Relaxed structures from a DFT study of interstitial O near the interface of amorphous Al2O3 on amorphous InGaZnO4

They can include metastable forms and reference structures, such as a clean host or a free molecule. Learned potentials proposed many of the starting structures, and made any amorphous part.

A periodic cell (Al52Ga20In20O159Zn20, charge +2), relaxed in r2SCAN:
271
Lattice="11 0 0 0 11 0 0 0 25.6374" pbc="T T T"
O 7.572 9.487 0.231
O 0.272 9.923 0.246
Ga 8.286 3.758 0.293
In 2.575 3.966 0.501
O 5.694 7.195 0.649
Zn 6.935 0.25 0.693
Zn 3.537 0.553 0.684
Ga 5.692 5.313 1.066
O 8.971 5.33 1.08
In 3.576 7.527 1.088
O 1.394 7.731 1.14
In 9.411 9.102 1.054
O 5.851 3.242 1.171
In 10.955 6.154 1.161
O 3.841 5.395 1.34
O 3.083 2.214 1.648
O 9.095 2.711 1.614
Zn 0.008 2.905 1.644
O 3.342 9.837 1.618
O 0.403 0.981 1.744
Zn 1.466 9.655 1.84
O 0.93 4.496 2.182
O 5.832 0.302 2.374
O 9.649 7.55 2.527
O 8.79 10.626 2.46
Ga 5.794 2.136 2.567
O 6.403 5.58 2.849
Zn 8.446 5.837 2.931
Ga 10.367 0.314 3.091
O 4.306 7.728 3.092
Ga 2.85 2.042 3.444
Zn 8.864 2.895 3.515
O 0.401 9.744 3.495
In 4.278 9.911 3.506
O 1.064 6.743 3.716
O 7.157 2.135 3.823
O 4.6 2.719 3.885
Zn 4.978 4.728 3.925
Ga 1.345 4.905 3.971
Ga 10.736 7.995 3.964
In 7.38 10.95 4.127
O 2.927 0.4 4.219
O 9.377 4.581 4.232
O 1.642 3.044 4.348
Zn 2.881 7.15 4.273
In 6.037 7.354 4.275
O 10.116 1.492 4.482
O 6.028 9.421 4.496
O 3.216 5.222 4.568
O 7.938 6.932 4.963
Zn 1.598 10.192 5.028
O 2.966 8.855 5.139
Ga 5.759 2.471 5.466
O 6.18 4.294 5.502
O 8.781 10.101 5.467
Zn 0.151 2.978 5.626
O 10.658 8.156 5.766
O 0.867 4.945 5.919
In 8.298 5.037 5.922
O 6.64 0.957 5.951
O 5.068 6.859 6.118
In 2.829 4.105 6.383
In 9.813 0.562 6.48
In 8.659 8.273 6.543
O 4.2 2.396 6.584
Zn 0.293 6.58 6.734
O 0.854 10.77 6.725
In 3.884 8.315 6.94
Zn 2.796 0.965 7.03
O 9.759 2.667 7.001
O 1.553 2.563 7.137
Zn 5.668 5.413 7.306
O 4.179 10.421 7.301
O 9.38 6.353 7.361
O 1.744 7.721 7.635
In 6.379 10.839 7.638
O 7.428 4.445 7.743
O 7.057 8.839 7.782
Ga 0.842 9.347 7.924
O 8.46 0.433 8.129
O 4.031 4.558 8.069
In 8.107 2.571 8.421
Ga 4.461 2.728 8.527
O 6.116 1.886 8.655
In 0.268 3.098 8.706
O 10.159 9.096 8.685
Zn 8.438 5.625 8.962
O 3.361 1.211 9.075
O 4.207 8.341 9.055
O 6 6.147 9.217
Ga 3.896 10.252 9.201
O 0.007 1.128 9.337
O 1.99 9.813 9.371
O 9.456 3.932 9.538
Zn 2.26 7.64 9.597
In 6.326 8.196 9.641
O 5.717 10.396 9.818
In 9.447 10.949 9.946
Zn 1.675 0.625 10.046
O 1.653 3.885 10.05
Ga 4.706 5.314 10.212
O 8.325 7.112 10.245
Ga 10.007 7.931 10.181
O 4.596 3.45 10.359
O 0.504 6.937 10.42
Zn 6.197 1.258 10.541
O 8.16 1.587 10.546
O 3.206 6.382 10.73
Ga 2.959 3.052 11.136
O 9.749 9.396 11.342
In 9.105 3.153 11.489
In 1.245 5.333 11.607
O 2.411 1.385 11.653
O 3.41 9.312 11.847
O 5.436 5.888 11.959
Zn 7.48 6.374 11.973
Ga 4.244 7.477 11.956
O 5.927 8.441 11.979
O 10.7 0.963 12.1
O 5.314 1.174 12.217
O 10.904 3.524 12.31
Zn 5.037 10.291 12.352
O 8.139 4.652 12.458
O 2.817 4.179 12.573
O 9.648 0.687 12.855
Ga 1.38 1.264 13.111
Ga 9.782 8.944 13.151
O 8.305 7.758 13.268
Ga 2.312 9.034 13.332
Zn 4.39 4.869 13.392
O 0.539 8.254 13.431
O 3.27 7.272 13.484
O 0.477 5.557 13.58
Ga 5.977 1.968 13.691
O 7.836 2.152 13.813
Ga 6.688 8.434 13.816
O 1.594 10.69 13.937
O 5.906 3.785 13.953
Al 0.021 3.938 14.114
Al 7.759 4.049 14.081
O 6.248 10.184 14.095
O 0.83 2.361 14.383
Al 0.614 6.924 14.622
O 9.499 9.93 14.68
O 9.411 3.771 14.902
In 9.279 1.065 15.023
O 7.454 5.555 15.061
O 3.144 9.166 15.1
O 5.732 7.579 15.245
O 4.141 5.641 15.33
Al 3.654 7.448 15.318
O 5.311 1.43 15.374
O 10.211 7.195 15.633
O 1.97 6.71 15.678
Al 2.005 10.367 15.711
Al 6.151 10.902 15.707
O 3.054 3.353 15.804
Al 5.825 5.682 15.859
O 0.665 4.229 16.007
Al 1.397 2.488 16.125
Al 2.457 5.01 16.07
Al 8.638 6.466 16.061
Al 9.856 8.929 16.137
O 7.779 0.283 16.307
O 2.241 0.968 16.312
Al 4.585 2.733 16.42
O 8.19 8.214 16.381
O 0.501 9.62 16.387
O 10.53 1.866 16.569
Al 9.796 3.575 16.723
O 5.742 4.071 16.771
O 5.514 9.711 16.819
Al 6.521 8.198 16.963
O 8.917 5.134 17.224
O 8.066 2.786 17.279
O 3.934 7.615 17.297
O 6.636 6.365 17.397
Al 7.262 4.308 17.651
O 2.733 10.129 17.679
O 2.49 5.184 17.843
Al 7.855 1.142 17.857
O 4.28 1.917 17.939
Al 4.183 9.256 17.874
O 1.537 2.573 18.064
Al 0.99 9.563 18.105
Al 2.627 1.032 18.162
Al 2.721 6.839 18.358
O 10.322 3.511 18.526
O 10.169 9.078 18.535
O 1.365 7.924 18.579
O 6.442 0.508 18.683
Al 10.871 1.773 18.66
Al 1.157 4.283 18.689
O 6.742 8.483 18.737
O 0.874 0.195 18.828
O 9.307 0.797 18.788
O 0.116 5.731 18.927
Al 7.196 6.771 19.179
Al 9.444 5.033 19.252
Al 10.686 7.423 19.285
O 7.465 4.725 19.358
O 8.939 6.824 19.357
Al 5.086 1.495 19.501
O 4.537 9.315 19.65
Al 9.459 10.273 19.669
Al 6.361 9.944 19.827
O 3.319 0.862 19.9
O 3.451 6.712 19.963
O 1.883 4.223 20.367
O 5.937 6.37 20.368
O 0.442 1.908 20.451
O 5.973 2.784 20.465
O 7.978 10.164 20.533
Al 0.97 0.19 20.725
Al 6.139 4.605 20.809
Al 4.835 7.742 20.768
O 2.052 9.743 20.848
O 5.542 0.332 20.91
O 9.762 4.692 20.973
O 0.102 7.462 21.017
Al 3.746 10.446 20.976
Al 2.948 5.457 21.085
O 10.447 10.34 21.081
Al 1.293 2.977 21.501
O 6.193 8.763 21.474
O 4.373 4.557 21.655
Al 6.586 1.641 21.832
Al 0.046 5.758 21.849
Al 1.662 8.178 21.794
O 3.602 8.249 22.018
O 1.813 6.284 22.161
Al 7.58 9.604 22.164
O 8.251 2.329 22.256
O 7.175 4.846 22.312
Al 8.846 4.171 22.408
O 0.989 0.469 22.535
O 2.69 2.441 22.513
O 0.453 3.982 22.651
O 3.851 10.916 22.783
Al 4.136 3.354 22.935
Al 10.598 10.239 22.881
O 6.986 0.099 23.028
O 9.059 9.074 23.002
O 5.6 2.377 23.142
O 9.781 5.936 23.115
Al 2.457 0.844 23.321
O 0.763 8.86 23.283
O 5.016 6.447 23.589
Al 4.146 7.922 23.648
Al 6.571 5.769 23.709
Al 9.275 7.461 23.781
Al 5.341 10.839 23.76
Al 8.689 1.705 23.876
O 9.992 0.527 24.192
O 9.307 3.535 24.201
O 7.573 7.172 24.198
Al 0.093 3.942 24.342
O 5.362 9.131 24.257
O 4.059 3.483 24.697
O 2.829 8.061 24.776
O 2.135 0.535 24.98
Al 5.707 2.644 25.032
Al 1.045 8.405 25.023
O 6.691 4.619 25.094
O 7.502 1.958 25.197
O 0.998 5.16 25.214
O 10.268 7.671 25.241
Al 6.559 8.232 25.208
O 5.194 0.814 25.253
O 0.577 2.584 25.35
Al 0.431 0.754 25.51

A periodic cell (Al52Ga20In20O159Zn20, charge +1, net moment 1 μB), relaxed in r2SCAN:
271
Lattice="11 0 0 0 11 0 0 0 25.6374" pbc="T T T"
O 7.575 9.489 0.227
O 0.282 9.93 0.247
Ga 8.298 3.763 0.307
In 2.574 3.962 0.49
O 5.698 7.195 0.646
Zn 6.959 0.263 0.692
Zn 3.553 0.551 0.686
In 9.415 9.106 1.046
Ga 5.694 5.312 1.061
O 8.968 5.343 1.079
In 3.578 7.524 1.084
O 1.396 7.733 1.141
O 5.855 3.245 1.168
In 10.948 6.16 1.164
O 3.841 5.393 1.327
O 3.088 2.216 1.64
O 9.087 2.676 1.603
Zn 10.989 2.913 1.64
O 3.34 9.834 1.611
O 0.414 0.99 1.745
Zn 1.465 9.656 1.846
O 0.923 4.496 2.179
O 5.823 0.299 2.36
O 8.781 10.63 2.444
O 9.636 7.563 2.529
Ga 5.78 2.132 2.558
O 6.393 5.581 2.848
Zn 8.439 5.84 2.925
Ga 10.355 0.326 3.073
O 4.287 7.724 3.09
Ga 2.832 2.041 3.432
Zn 8.839 2.905 3.494
O 0.384 9.751 3.492
In 4.261 9.906 3.503
O 1.039 6.747 3.715
O 7.144 2.126 3.812
O 4.583 2.711 3.872
Zn 4.964 4.722 3.924
Ga 1.325 4.906 3.963
Ga 10.716 8.006 3.97
In 7.363 10.944 4.11
O 2.9 0.391 4.193
O 9.355 4.578 4.239
O 1.63 3.04 4.349
Zn 2.86 7.15 4.272
In 6.021 7.348 4.269
O 10.097 1.491 4.473
O 3.195 5.221 4.55
O 6.012 9.415 4.482
O 7.923 6.938 4.962
Zn 1.578 10.199 5.03
O 2.945 8.857 5.137
O 8.762 10.083 5.445
Ga 5.733 2.457 5.459
O 6.156 4.276 5.491
Zn 0.109 2.98 5.614
O 10.651 8.165 5.773
O 6.612 0.935 5.931
O 0.837 4.933 5.901
In 8.251 5.037 5.915
O 5.051 6.859 6.109
In 2.792 4.074 6.346
In 9.775 0.552 6.456
O 4.152 2.363 6.546
In 8.642 8.272 6.556
Zn 0.269 6.566 6.722
O 0.822 10.767 6.731
In 3.868 8.312 6.937
Zn 2.755 0.949 7.036
O 9.731 2.638 7
O 1.507 2.539 7.127
Zn 5.626 5.414 7.32
O 9.363 6.351 7.347
O 4.144 10.419 7.302
O 1.731 7.699 7.625
In 6.341 10.842 7.639
O 7.4 4.454 7.743
O 7.028 8.842 7.788
Ga 0.814 9.316 7.9
O 3.984 4.538 8.016
O 8.435 0.418 8.115
In 8.069 2.581 8.406
Ga 4.414 2.733 8.486
O 6.061 1.881 8.585
In 0.254 3.09 8.709
O 10.127 9.08 8.653
Zn 8.441 5.615 8.955
O 4.186 8.347 9.049
O 3.317 1.217 9.08
O 5.958 6.143 9.225
Ga 3.866 10.251 9.206
O 1.956 9.802 9.351
O 10.936 1.189 9.515
O 9.466 3.949 9.513
Zn 2.252 7.611 9.587
In 6.3 8.186 9.646
O 5.677 10.421 9.829
In 9.368 10.952 9.948
Zn 1.629 0.585 10.049
O 1.678 3.891 10
Ga 9.995 7.909 10.147
O 8.309 7.102 10.233
O 4.598 3.434 10.329
Ga 4.719 5.307 10.278
O 8.044 1.679 10.446
O 0.492 6.916 10.399
Zn 6.099 1.344 10.517
O 3.211 6.389 10.743
Ga 2.945 3.03 11.102
O 9.758 9.37 11.312
In 9.145 3.125 11.456
O 2.337 1.382 11.639
In 1.23 5.297 11.586
O 3.412 9.326 11.844
O 5.444 5.904 11.984
Zn 7.491 6.336 11.973
Ga 4.24 7.485 11.966
O 5.925 8.459 11.965
O 9.558 0.802 12.168
O 5.293 1.201 12.235
O 10.944 3.508 12.264
Zn 5.056 10.308 12.317
O 8.142 4.607 12.436
O 2.851 4.179 12.519
O 10.454 0.924 13.127
Ga 9.797 8.906 13.113
Ga 1.418 1.312 13.161
O 8.306 7.742 13.242
Zn 4.387 4.849 13.413
O 0.569 8.279 13.44
Ga 2.346 9.064 13.356
O 3.285 7.301 13.505
O 0.532 5.569 13.584
Ga 5.991 1.977 13.711
Ga 6.697 8.439 13.798
O 7.845 2.14 13.851
O 5.914 3.791 13.974
Al 0.043 3.944 14.03
O 1.687 10.733 13.971
Al 7.782 4.029 14.075
O 6.258 10.188 14.089
O 1.054 2.531 14.383
Al 0.656 6.932 14.619
O 9.492 9.942 14.601
O 9.468 3.78 14.87
In 9.248 1.067 15.028
O 7.485 5.547 15.051
O 3.158 9.168 15.138
O 5.759 7.586 15.239
O 4.163 5.655 15.344
Al 3.677 7.454 15.336
O 5.329 1.43 15.399
O 10.22 7.204 15.587
O 1.99 6.721 15.704
Al 2.031 10.381 15.75
Al 6.162 10.897 15.705
O 3.098 3.383 15.868
Al 5.856 5.674 15.85
Al 9.86 8.944 16.043
O 0.684 4.253 16.129
Al 2.479 5.029 16.113
Al 8.656 6.468 16.06
Al 1.442 2.52 16.153
O 7.795 0.241 16.324
O 2.268 0.986 16.34
O 8.217 8.228 16.369
O 0.483 9.645 16.391
O 10.572 1.871 16.522
Al 4.619 2.737 16.45
Al 9.88 3.598 16.696
O 5.778 4.075 16.785
O 5.525 9.714 16.821
Al 6.545 8.208 16.957
O 8.099 2.761 17.247
O 8.944 5.125 17.207
O 3.963 7.617 17.314
O 6.675 6.38 17.378
Al 7.312 4.28 17.639
O 2.733 10.124 17.683
Al 7.877 1.132 17.857
O 2.539 5.198 17.881
Al 4.193 9.262 17.876
O 4.302 1.917 17.965
O 1.557 2.575 18.097
Al 0.975 9.562 18.119
Al 2.64 1.036 18.185
Al 2.746 6.854 18.379
O 10.329 3.503 18.53
O 1.384 7.927 18.582
O 10.203 9.083 18.608
O 6.464 0.508 18.692
Al 10.892 1.781 18.679
Al 1.169 4.301 18.673
O 6.766 8.489 18.734
O 0.891 0.202 18.842
O 9.331 0.798 18.79
O 0.126 5.736 18.91
Al 7.216 6.772 19.163
O 7.486 4.709 19.345
Al 9.468 5.033 19.25
Al 10.702 7.423 19.306
O 8.951 6.816 19.354
Al 5.104 1.484 19.518
O 4.555 9.315 19.652
Al 9.477 10.285 19.693
Al 6.379 9.943 19.829
O 3.336 0.848 19.918
O 3.467 6.728 19.988
O 1.885 4.242 20.373
O 5.957 6.366 20.351
O 0.454 1.911 20.47
O 5.993 2.778 20.473
O 7.99 10.176 20.544
Al 0.981 0.195 20.742
Al 6.16 4.602 20.797
Al 4.859 7.739 20.773
O 5.561 0.324 20.922
O 2.05 9.739 20.855
O 9.784 4.696 20.974
O 0.11 7.46 21.033
Al 3.751 10.42 20.992
Al 2.959 5.464 21.097
O 10.447 10.375 21.112
Al 1.305 2.993 21.502
O 6.219 8.753 21.476
O 4.391 4.557 21.647
Al 6.605 1.638 21.838
Al 0.072 5.771 21.85
Al 1.661 8.169 21.795
O 3.627 8.287 22.015
O 1.846 6.288 22.191
Al 7.595 9.607 22.17
O 8.267 2.333 22.261
O 7.192 4.851 22.307
Al 8.867 4.183 22.407
O 2.704 2.45 22.51
O 1.008 0.471 22.553
O 0.466 3.987 22.66
O 3.864 10.925 22.792
Al 4.153 3.359 22.927
Al 10.613 10.246 22.897
O 6.999 0.099 23.036
O 9.07 9.078 23.015
O 5.614 2.38 23.142
O 9.798 5.931 23.122
Al 2.475 0.857 23.328
O 0.773 8.863 23.291
O 5.029 6.457 23.573
Al 4.153 7.929 23.644
Al 6.58 5.771 23.702
Al 9.287 7.46 23.779
Al 5.354 10.843 23.764
Al 8.706 1.719 23.884
O 10.005 0.538 24.205
O 9.317 3.54 24.209
O 7.583 7.172 24.196
Al 0.098 3.958 24.345
O 5.37 9.135 24.26
O 4.068 3.488 24.691
O 2.838 8.062 24.777
O 2.149 0.548 24.987
Al 5.718 2.651 25.028
Al 1.054 8.407 25.025
O 6.695 4.619 25.088
O 7.506 1.961 25.191
O 1.001 5.173 25.22
O 10.274 7.676 25.242
Al 6.566 8.231 25.206
O 5.203 0.821 25.253
O 0.593 2.599 25.353
Al 0.446 0.764 25.514

A periodic cell (Al52Ga20In20O159Zn20, charge +1, net moment 1 μB), relaxed in r2SCAN:
271
Lattice="11 0 0 0 11 0 0 0 25.6374" pbc="T T T"
O 7.585 9.489 0.23
Ga 8.301 3.76 0.32
O 0.29 9.93 0.255
In 2.581 3.96 0.497
O 5.706 7.192 0.648
Zn 6.965 0.263 0.687
Zn 3.565 0.543 0.689
Ga 5.703 5.31 1.071
O 8.975 5.336 1.094
In 3.584 7.517 1.085
O 1.401 7.729 1.141
In 9.422 9.099 1.059
O 5.873 3.239 1.177
In 10.954 6.156 1.171
O 3.85 5.388 1.331
O 3.106 2.213 1.636
O 9.093 2.665 1.608
Zn 10.995 2.907 1.65
O 3.358 9.818 1.6
O 0.429 0.987 1.755
Zn 1.482 9.649 1.85
O 0.935 4.488 2.18
O 5.839 0.29 2.356
O 9.649 7.55 2.539
O 8.803 10.616 2.461
Ga 5.799 2.122 2.568
O 6.403 5.569 2.857
Zn 8.451 5.824 2.948
Ga 10.379 0.31 3.087
O 4.304 7.709 3.091
Ga 2.845 2.026 3.426
Zn 8.853 2.883 3.502
O 0.406 9.734 3.498
In 4.292 9.889 3.492
O 1.064 6.734 3.713
O 7.158 2.106 3.828
O 4.595 2.692 3.882
Zn 4.98 4.703 3.933
Ga 1.347 4.892 3.966
Ga 10.74 7.989 3.974
In 7.39 10.93 4.13
O 2.92 0.367 4.157
O 1.643 3.022 4.345
O 9.362 4.555 4.253
Zn 2.884 7.133 4.282
In 6.031 7.328 4.288
O 10.111 1.473 4.485
O 6.042 9.395 4.473
O 3.212 5.2 4.559
O 7.927 6.899 4.987
Zn 1.617 10.189 5.024
O 2.974 8.842 5.143
Ga 5.731 2.433 5.477
O 6.157 4.253 5.507
O 8.784 10.071 5.472
Zn 0.113 2.971 5.61
O 10.65 8.123 5.777
O 6.597 0.905 5.94
O 0.853 4.913 5.895
In 8.261 4.991 5.94
O 5.05 6.839 6.121
In 2.805 4.042 6.353
In 9.806 0.542 6.485
O 4.167 2.327 6.582
In 8.654 8.242 6.565
Zn 0.275 6.532 6.731
O 0.847 10.734 6.718
O 9.724 2.64 6.995
In 3.863 8.286 6.957
Zn 2.739 0.929 7.089
O 1.508 2.522 7.117
Zn 5.62 5.377 7.323
O 4.139 10.395 7.329
O 9.375 6.301 7.377
O 1.732 7.677 7.626
In 6.333 10.808 7.644
O 7.395 4.387 7.76
O 7.037 8.812 7.793
Ga 0.817 9.297 7.9
O 3.98 4.501 8.034
O 8.418 0.396 8.11
In 8.089 2.521 8.449
Ga 4.428 2.696 8.526
O 10.12 9.025 8.63
O 6.085 1.846 8.656
In 0.253 3.044 8.711
Zn 8.449 5.503 8.968
O 3.307 1.185 9.113
O 4.17 8.325 9.072
O 5.905 6.12 9.21
Ga 3.851 10.23 9.236
O 10.958 1.063 9.287
O 1.935 9.769 9.372
O 9.445 3.829 9.573
Zn 2.225 7.609 9.598
In 6.292 8.145 9.638
O 5.683 10.368 9.838
In 9.381 10.856 9.912
O 1.652 3.853 10.019
Zn 1.579 0.542 10.122
Ga 9.929 7.807 10.087
O 8.258 6.982 10.203
O 4.583 3.428 10.348
Ga 4.677 5.294 10.269
O 0.46 6.891 10.387
Zn 6.178 1.235 10.543
O 8.143 1.505 10.578
O 3.172 6.378 10.758
Ga 2.94 3.013 11.116
O 9.429 9.189 11.243
In 9.142 3.028 11.563
In 1.226 5.295 11.591
O 10.728 0.12 11.748
O 2.343 1.377 11.668
O 3.4 9.341 11.831
O 5.412 5.891 11.986
Zn 7.467 6.321 11.973
Ga 4.215 7.475 11.973
O 5.905 8.438 11.99
O 5.308 1.179 12.231
O 10.924 3.619 12.299
Zn 5.051 10.29 12.32
O 8.128 4.595 12.419
O 2.843 4.161 12.539
O 10.486 1.153 12.579
Ga 9.76 8.888 13.035
Ga 1.384 1.319 13.174
O 8.29 7.707 13.299
Ga 2.319 9.105 13.336
Zn 4.399 4.812 13.408
O 0.54 8.303 13.393
O 3.243 7.337 13.503
O 0.571 5.6 13.603
Ga 6.03 1.95 13.69
O 7.916 2.117 13.723
Ga 6.682 8.435 13.801
O 5.941 3.757 13.976
O 1.622 10.744 13.985
Al 0.05 3.998 14.084
Al 7.776 4.059 14.062
O 6.274 10.196 14.095
O 0.97 2.512 14.399
O 9.531 10.026 14.489
Al 0.664 6.982 14.604
O 9.438 3.789 14.869
In 9.281 1.102 14.975
O 7.463 5.57 15.043
O 3.142 9.199 15.128
O 5.736 7.607 15.248
O 4.151 5.672 15.317
Al 3.66 7.482 15.324
O 5.367 1.452 15.394
O 10.208 7.253 15.547
O 1.979 6.757 15.714
Al 2.009 10.401 15.75
Al 6.183 10.911 15.708
O 3.086 3.399 15.845
Al 5.838 5.717 15.853
Al 9.84 9 15.947
Al 8.649 6.507 16.03
Al 1.428 2.538 16.147
O 0.666 4.276 16.081
Al 2.469 5.053 16.089
O 7.83 0.273 16.294
O 2.259 1.008 16.333
O 8.206 8.284 16.321
Al 4.619 2.762 16.43
O 0.441 9.683 16.388
O 10.548 1.888 16.512
Al 9.848 3.613 16.698
O 5.761 4.114 16.782
O 5.523 9.741 16.823
Al 6.546 8.238 16.955
O 8.087 2.799 17.234
O 8.944 5.163 17.185
O 3.959 7.634 17.305
O 6.687 6.414 17.371
Al 7.305 4.325 17.625
O 2.712 10.138 17.669
Al 7.891 1.16 17.839
O 4.299 1.939 17.945
O 2.524 5.213 17.861
Al 4.178 9.283 17.864
O 1.544 2.6 18.084
Al 0.947 9.583 18.119
Al 2.634 1.056 18.175
Al 2.735 6.871 18.365
O 10.32 3.526 18.52
O 1.377 7.947 18.569
O 6.474 0.534 18.669
Al 10.89 1.805 18.694
Al 1.17 4.323 18.683
O 6.78 8.516 18.727
O 10.208 9.11 18.655
O 0.89 0.227 18.843
O 9.329 0.83 18.796
O 0.127 5.755 18.919
Al 7.221 6.798 19.164
O 7.49 4.736 19.335
Al 9.466 5.055 19.255
Al 10.703 7.447 19.316
O 8.954 6.836 19.359
Al 5.112 1.51 19.498
O 4.552 9.334 19.639
Al 9.474 10.318 19.709
Al 6.38 9.966 19.819
O 3.339 0.873 19.9
O 3.462 6.741 19.973
O 5.955 6.385 20.343
O 1.893 4.253 20.372
O 0.46 1.934 20.472
O 6.001 2.797 20.464
O 7.983 10.205 20.546
Al 0.982 0.213 20.747
Al 6.163 4.621 20.795
Al 4.853 7.758 20.762
O 5.56 0.346 20.9
O 2.057 9.761 20.858
O 9.789 4.706 20.974
O 0.118 7.476 21.04
Al 3.757 10.452 20.978
Al 2.964 5.481 21.094
O 10.443 10.409 21.126
Al 1.315 3.009 21.509
O 6.215 8.771 21.463
O 4.396 4.573 21.642
Al 6.609 1.652 21.836
Al 1.668 8.184 21.8
Al 0.076 5.785 21.854
O 3.627 8.283 22.015
O 1.849 6.296 22.191
Al 7.593 9.617 22.167
O 8.273 2.344 22.264
O 7.197 4.864 22.304
Al 8.873 4.197 22.411
O 2.714 2.464 22.513
O 1.017 0.491 22.556
O 0.469 3.998 22.663
O 3.872 10.937 22.782
Al 4.162 3.378 22.93
Al 10.617 10.261 22.906
O 6.989 0.106 23.026
O 9.069 9.087 23.012
O 5.622 2.401 23.139
O 9.796 5.943 23.119
Al 2.485 0.87 23.332
O 0.778 8.878 23.295
O 5.032 6.452 23.577
Al 4.156 7.925 23.643
Al 6.585 5.772 23.709
Al 9.287 7.471 23.781
Al 5.355 10.841 23.764
Al 8.72 1.734 23.886
O 10.012 0.545 24.21
O 9.325 3.548 24.213
O 7.585 7.176 24.199
O 5.373 9.133 24.259
Al 0.107 3.956 24.352
O 4.075 3.494 24.695
O 2.84 8.058 24.775
O 2.159 0.548 24.988
Al 5.726 2.656 25.029
Al 1.058 8.409 25.028
O 6.701 4.618 25.093
O 5.209 0.824 25.247
O 7.514 1.962 25.189
O 1.007 5.173 25.224
O 10.277 7.678 25.243
Al 6.57 8.234 25.211
O 0.6 2.596 25.358
Al 0.457 0.762 25.524
